Relaxed structures: Fdd2 Y3Ge5(010) on I4/mmm NbPd3(112)

2 cells of Y3Ge5(010) on 3 of NbPd3(112), with [10-1] along [1-31]; the film is strained by +4.9% and −2.7% in the plane and −0.2% along its normal. The learned potential PET-MAD placed the film on the substrate, for up to three pairs of terminations. DFT then relaxed up to 6 Å on each side of the interface, with the rest of the substrate held and the rest of the film rigid, and the same atoms of each slab alone.

The interface (30 Ge, 18 Nb, 54 Pd and 18 Y atoms), relaxed in r2SCAN+rVV10:
120
Lattice="4.8551 5.5102 0 -9.7102 5.5102 0 0 0 38.4" pbc="T T F"
Pd -0.567 1.378 6.832
Pd -5.422 4.139 6.836
Pd -0.567 4.139 6.836
Pd -7.815 5.511 6.769
Pd -2.959 5.511 6.769
Pd 1.896 5.511 6.769
Pd -5.422 6.888 6.832
Pd -0.567 6.888 6.832
Pd -5.422 9.649 6.836
Nb -2.932 2.757 7
Nb 1.923 2.757 7
Nb -2.932 8.267 7
Nb -6.27 5.51 8.999
Nb -1.415 5.51 8.999
Nb 3.44 5.51 8.999
Pd 1.03 1.377 9.101
Pd -1.377 2.754 9.085
Pd -3.824 4.133 9.102
Pd 1.031 4.133 9.102
Pd -3.825 6.887 9.101
Pd 1.03 6.887 9.101
Pd -6.232 8.265 9.085
Pd -1.377 8.265 9.085
Pd -3.824 9.643 9.102
Pd -2.263 1.378 11.35
Nb -4.69 2.755 11.35
Nb 0.165 2.755 11.35
Pd -7.118 4.133 11.35
Pd -2.263 4.133 11.35
Pd 2.592 4.133 11.35
Pd -9.545 5.51 11.35
Pd -4.69 5.51 11.35
Pd 0.165 5.51 11.35
Pd -7.118 6.888 11.35
Pd -2.263 6.888 11.35
Nb -4.69 8.265 11.35
Pd -0.713 1.373 13.602
Pd 1.722 2.75 13.578
Pd -3.138 2.754 13.605
Pd -5.581 4.122 13.613
Pd -0.717 4.128 13.609
Nb -7.996 5.495 13.578
Nb -3.15 5.5 13.585
Nb 1.708 5.517 13.579
Pd -5.563 6.885 13.616
Pd -0.708 6.886 13.624
Pd -3.126 8.245 13.624
Pd -5.56 9.634 13.603
Pd 0.85 1.382 15.833
Pd 0.878 4.129 15.836
Nb -1.574 2.742 15.891
Pd -4.064 4.111 15.865
Pd -6.486 5.519 15.859
Pd -1.58 5.511 15.88
Pd 3.283 5.479 15.867
Pd -3.985 6.847 15.87
Pd 0.846 6.893 15.878
Nb -6.458 8.266 15.855
Pd -3.979 9.628 15.862
Nb -1.563 8.246 15.995
Nb 0.034 0.058 18.015
Pd -2.519 4.108 18.023
Pd -4.994 8.245 17.973
Pd -0.017 2.773 18.123
Nb -0.001 5.437 18.058
Nb -5.015 5.475 18.063
Pd 2.406 6.846 18.115
Pd 2.347 4.138 18.246
Pd -2.516 6.845 18.227
Pd -7.362 6.899 18.26
Pd -2.471 9.636 18.272
Pd -0.068 8.159 18.364
Ge -3.518 5.312 20.15
Ge 3.459 5.38 20.16
Y -1.707 2.935 20.395
Ge -0.981 6.045 20.418
Y -4.043 8.399 20.4
Ge -7.682 5.586 20.476
Y 2.032 2.945 21.102
Y -5.247 3.17 21.357
Ge -5.449 6.11 21.63
Ge 1.615 6.099 21.63
Y -0.238 0.229 22.86
Ge -0.397 3.409 22.88
Y -2.647 5.744 22.948
Ge -2.895 8.934 22.957
Ge -2.805 2.607 23.246
Ge -5.394 8.191 23.264
Ge 1.494 2.477 24.265
Ge -0.975 8.008 24.306
Y -6.36 5.566 24.437
Y 0.925 5.568 24.434
Ge -3.732 4.731 25.484
Ge 3.55 4.731 25.484
Y -1.4 2.826 25.787
Y -3.828 8.336 25.787
Ge -8.957 6.098 25.874
Ge -1.675 6.098 25.874
Y 2.229 2.818 27.243
Ge -5.319 6.097 27.177
Ge 1.963 6.097 27.177
Y -0.198 8.329 27.243
Ge -7.386 4.739 27.561
Ge -0.103 4.739 27.561
Ge -2.234 2.572 28.642
Y -2.725 5.616 28.647
Y 4.558 5.616 28.647
Ge -4.662 8.083 28.642
Ge 0.894 2.561 29.858
Ge -1.533 8.072 29.858
Y -6.298 5.714 30.08
Y 0.985 5.714 30.08
Ge -4.096 3.269 30.281
Ge -6.523 8.78 30.281
Y -1.46 2.902 31.409
Y -3.888 8.412 31.409
Ge -8.812 6.003 31.54
Ge -1.529 6.003 31.54
Ge -3.834 5.37 31.659
Ge 3.449 5.37 31.659

The strained slab of Fdd2 Y3Ge5(010) alone (30 Ge and 18 Y atoms), relaxed in r2SCAN+rVV10:
48
Lattice="4.8551 5.5102 0 -9.7102 5.5102 0 0 0 25.6" pbc="T T F"
Ge -3.734 5.048 6.933
Ge 3.641 5.354 7.032
Ge -1.537 6.033 7.102
Y -1.733 2.852 7.292
Y -3.885 8.132 7.273
Ge -7.627 5.161 8.19
Y -0.381 8.429 8.423
Y 2.228 2.927 8.478
Ge 1.716 5.962 8.509
Ge -5.394 6.077 8.567
Ge -0.4 3.459 9.749
Y -0.31 0.218 9.941
Y -2.675 5.613 9.956
Ge -2.975 8.794 9.965
Ge -2.713 2.469 10.11
Ge -5.418 8.171 10.383
Ge 1.37 2.479 11.317
Ge -0.983 7.982 11.289
Y -6.428 5.539 11.385
Y 0.886 5.553 11.388
Ge -3.787 4.703 12.483
Ge 3.496 4.703 12.483
Y -1.454 2.799 12.786
Y -3.882 8.309 12.786
Ge -9.011 6.07 12.873
Ge -1.729 6.07 12.873
Y 2.175 2.791 14.242
Ge -5.373 6.07 14.175
Ge 1.909 6.07 14.175
Y -0.252 8.301 14.242
Ge -7.44 4.711 14.56
Ge -0.157 4.711 14.56
Ge -2.288 2.545 15.64
Y -2.779 5.588 15.646
Y 4.503 5.588 15.646
Ge -4.716 8.055 15.64
Ge 0.84 2.534 16.857
Ge -1.587 8.044 16.857
Y -6.352 5.686 17.079
Y 0.931 5.686 17.079
Ge -4.15 3.242 17.28
Ge -6.577 8.752 17.28
Y -1.514 2.875 18.407
Y -3.942 8.385 18.407
Ge -8.866 5.976 18.539
Ge -1.584 5.976 18.539
Ge -3.888 5.343 18.658
Ge 3.394 5.343 18.658

The interface (30 Ge, 18 Nb, 54 Pd and 18 Y atoms), relaxed in r2SCAN+rVV10:
120
Lattice="4.8551 5.5102 0 -9.7102 5.5102 0 0 0 38.4" pbc="T T F"
Pd -0.567 1.378 6.72
Pd -5.422 4.139 6.724
Pd -0.567 4.139 6.724
Pd -7.815 5.511 6.657
Pd -2.959 5.511 6.657
Pd 1.896 5.511 6.657
Pd -5.422 6.888 6.72
Pd -0.567 6.888 6.72
Pd -5.422 9.649 6.724
Nb -2.932 2.757 6.888
Nb 1.923 2.757 6.888
Nb -2.932 8.267 6.888
Nb -6.27 5.51 8.887
Nb -1.415 5.51 8.887
Nb 3.44 5.51 8.887
Pd 1.03 1.377 8.989
Pd -1.377 2.754 8.973
Pd -3.824 4.133 8.99
Pd 1.031 4.133 8.99
Pd -3.825 6.887 8.989
Pd 1.03 6.887 8.989
Pd -6.232 8.265 8.973
Pd -1.377 8.265 8.973
Pd -3.824 9.643 8.99
Pd -2.263 1.378 11.238
Nb -4.69 2.755 11.238
Nb 0.165 2.755 11.238
Pd -7.118 4.133 11.238
Pd -2.263 4.133 11.238
Pd 2.592 4.133 11.238
Pd -9.545 5.51 11.238
Pd -4.69 5.51 11.238
Pd 0.165 5.51 11.238
Pd -7.118 6.888 11.238
Pd -2.263 6.888 11.238
Nb -4.69 8.265 11.238
Nb 1.716 5.498 13.445
Pd -0.709 1.382 13.503
Pd 1.73 2.741 13.489
Pd -3.131 2.756 13.472
Pd -5.569 4.128 13.502
Pd -0.711 4.128 13.486
Nb -8.001 5.507 13.469
Nb -3.152 5.524 13.458
Pd -5.562 6.889 13.515
Pd -0.712 6.892 13.492
Pd -3.134 8.268 13.496
Pd -5.57 9.635 13.509
Pd 0.868 1.362 15.743
Pd -3.986 4.133 15.741
Pd 0.863 4.12 15.713
Pd -1.617 5.504 15.722
Pd 3.242 5.517 15.745
Pd 0.862 6.885 15.714
Nb -1.608 2.753 15.77
Pd -6.441 5.505 15.771
Pd -4.012 6.907 15.777
Nb -1.572 8.264 15.813
Pd -4.019 9.636 15.774
Nb -6.407 8.264 15.878
Nb -0.057 5.515 17.8
Pd -0.141 2.735 17.904
Nb -4.878 5.486 17.911
Nb 4.717 5.507 17.913
Pd -0.012 8.271 17.97
Pd -2.486 9.644 18.041
Pd -2.505 4.173 18.139
Pd 2.347 4.153 18.08
Pd -7.354 6.864 18.064
Pd -2.479 6.861 18.085
Pd 2.378 6.861 18.149
Pd -4.951 8.255 18.16
Ge -1.388 5.23 20.132
Ge -8.554 5.053 20.153
Ge 1.063 5.93 20.174
Ge -6.248 6.035 20.229
Y 1.097 2.733 20.319
Y -1.414 8.288 20.375
Ge -1.609 2.975 21.444
Y 3.509 5.475 21.648
Ge -4.058 8.481 21.61
Y -3.777 5.481 21.687
Ge -3.948 2.459 22.069
Ge -6.425 8.003 22.142
Y -7.52 5.427 23.105
Y -0.215 5.431 23.082
Ge 0.212 2.303 23.159
Ge -2.176 7.852 23.215
Ge -4.921 4.443 24.158
Ge 2.376 4.462 24.171
Ge -0.408 0.323 24.625
Y -2.543 2.561 24.58
Ge -2.843 5.83 24.616
Y -4.967 8.068 24.604
Y 1.086 2.601 26.041
Ge -6.468 5.867 25.954
Ge 0.815 5.867 25.954
Y -1.341 8.111 26.041
Ge -1.247 4.513 26.337
Ge -3.674 10.024 26.337
Y -3.865 5.345 27.45
Y 3.417 5.345 27.45
Ge -3.327 2.297 27.476
Ge -5.754 7.808 27.476
Ge -0.328 2.366 28.582
Ge -2.756 7.877 28.582
Y -7.443 5.492 28.84
Y -0.161 5.492 28.84
Ge -5.255 3.128 28.931
Ge 2.027 3.128 28.931
Ge -0.381 0.261 30.324
Y -2.623 2.725 30.317
Ge -2.809 5.771 30.324
Y -5.051 8.235 30.317
Ge -5.158 5.098 30.734
Ge 2.125 5.098 30.734
Y 0.83 2.6 31.541
Y -1.598 8.11 31.541
Ge -8.146 5.146 31.797
Ge -0.863 5.146 31.797

The strained slab of Fdd2 Y3Ge5(010) alone (30 Ge and 18 Y atoms), relaxed in r2SCAN+rVV10:
48
Lattice="4.8551 5.5102 0 -9.7102 5.5102 0 0 0 25.6" pbc="T T F"
Ge -8.61 5.165 7
Ge -1.327 5.165 7
Ge -6.308 5.796 7.074
Ge 0.975 5.796 7.074
Y 1.052 2.691 7.203
Y -1.376 8.202 7.203
Ge -1.591 3.056 8.311
Ge -4.019 8.566 8.311
Y -3.809 5.471 8.541
Y 3.474 5.472 8.541
Ge -3.878 2.325 8.732
Ge -6.305 7.835 8.732
Ge 0.256 2.331 9.98
Y -7.537 5.392 9.971
Y -0.254 5.392 9.971
Ge -2.172 7.841 9.98
Ge -4.924 4.449 11.017
Ge 2.359 4.449 11.017
Ge -0.432 0.359 11.441
Y -2.562 2.589 11.367
Ge -2.86 5.87 11.441
Y -4.99 8.1 11.367
Ge -6.473 5.871 12.771
Ge 0.809 5.871 12.771
Y 1.081 2.604 12.858
Y -1.347 8.114 12.858
Ge -1.252 4.517 13.155
Ge -3.68 10.027 13.155
Ge -3.333 2.301 14.294
Y -3.871 5.348 14.267
Y 3.412 5.348 14.267
Ge -5.76 7.811 14.294
Ge -0.334 2.37 15.4
Ge -2.762 7.88 15.4
Ge -5.261 3.131 15.749
Ge 2.022 3.131 15.749
Y -7.449 5.495 15.657
Y -0.166 5.495 15.657
Ge -0.387 0.264 17.142
Y -2.629 2.728 17.134
Ge -2.814 5.774 17.142
Y -5.056 8.239 17.134
Ge -5.163 5.101 17.552
Ge 2.119 5.101 17.552
Y 0.824 2.603 18.358
Y -1.604 8.114 18.358
Ge -8.152 5.15 18.615
Ge -0.869 5.15 18.615
